Relaxed crystal structures

Ag4Ga3AlTe8 (P-4), relaxed in r2SCAN+rVV10:
{"group": "P-4", "cell": {"a": 6.331, "c": 12.045}, "sites": [["Ag", "1a", 0, 0, 0], ["Ag", "1d", 0.5, 0.5, 0.5], ["Ag", "2g", 0, 0.5, 0.2495], ["Al", "1c", 0.5, 0.5, 0], ["Ga", "1b", 0, 0, 0.5], ["Ga", "2g", 0, 0.5, 0.7493], ["Te", "4h", 0.2698, 0.2497, 0.1247], ["Te", "4h", 0.7681, 0.7503, 0.625]]}

Cu3Be2Ga3Te8 (P-4), relaxed in r2SCAN+rVV10:
{"group": "P-4", "cell": {"a": 5.91, "c": 11.799}, "sites": [["Be", "1a", 0, 0, 0], ["Be", "1c", 0.5, 0.5, 0], ["Cu", "1d", 0.5, 0.5, 0.5], ["Cu", "2g", 0, 0.5, 0.2418], ["Ga", "1b", 0, 0, 0.5], ["Ga", "2g", 0, 0.5, 0.7561], ["Te", "4h", 0.246, 0.2557, 0.1133], ["Te", "4h", 0.7365, 0.7498, 0.6286]]}
